Computed properties of AgAlGaS3Br (Pm)

AgAlGaS3Br was derived from AgGa2S3I (Cm; itself a constructed crystal) by replacing I by Br, then making a 2 + 2 superlattice of Ga and Al (100) planes (on the ordered crystal's own axes).

We optimised the atoms and lattice with plane-wave HSE06 in VASP, keeping the symmetry. For comparison we relaxed it with r2SCAN (VASP) and the machine-learned potential PET-OMAD-S.

Computing times, on virtual CPUs of a shared Intel Xeon server
Method | k-points | One run
HSE06 (VASP) | 5×3×2 | not given
r2SCAN (VASP) | 7×4×2 | not given
MS2 (GPAW) | 7×4×2 | 2.4 min on 8 CPUs
r2SCANh (VASP) | 4×2×1 | not given
PET-OMAD-S | n/a | under 1 s on 1 CPU
One run is the wall time to compute the 14-atom cell from scratch, at fixed geometry with those k-points, plus any analysis of its bands, orbitals and charges, which differs between methods. Semilocal runs correct the energies, forces and stresses of HSE06 (VASP) for a coarse k-mesh, and a single run's time leaves them out.

The formation energy's elemental references include the Br2 molecule and the S8 molecule. The HSE06 k-mesh is coarse, which can put its gap about 0.05 eV off.

The crystal is monoclinic (Pm). Its primitive cell in POSCAR format:
AgAlGaS3Br
1.0
0 -3.7022 0
-7.2927 0 0.0634
-1.9699 0 -12.5227
S Al Ga Ag Br
6 2 2 2 2
Direct
0 0.7554 0.5583
0.5 0.7609 0.0573
0.5 0.5486 0.8018
0 0.5428 0.3047
0.5 0.3238 0.5393
0 0.3213 0.0437
0 0.7135 0.7364
0 0.4869 0.4896
0.5 0.7109 0.2373
0.5 0.4876 0.9894
0 0.0031 0.9985
0.5 0.0004 0.4994
0 0.0107 0.7774
0.5 0.0133 0.279

Property | HSE06 | r2SCAN | PET-OMAD-S
Band gap (eV) | 2.74 | 2.00 | n/a
Formation energy (eV/atom) | −0.882 | −0.924 | −0.769
Volume per atom (Å³) | 24.18 | 23.80 | 23.15
Bulk modulus (GPa) | n/a | n/a | 34
Harmonic-mean electron mass (m_e) | 0.279 | 0.296 | n/a
Harmonic-mean hole mass (m_e) | 0.95 | 0.94 | n/a

In HSE06 the gap is direct in this ordered cell; the valence edge is mainly S p and Ag d; the conduction edge is mainly Ga s and S s.

At 0 K, PET-OMAD-S finds no imaginary vibration in a supercell of 28 atoms.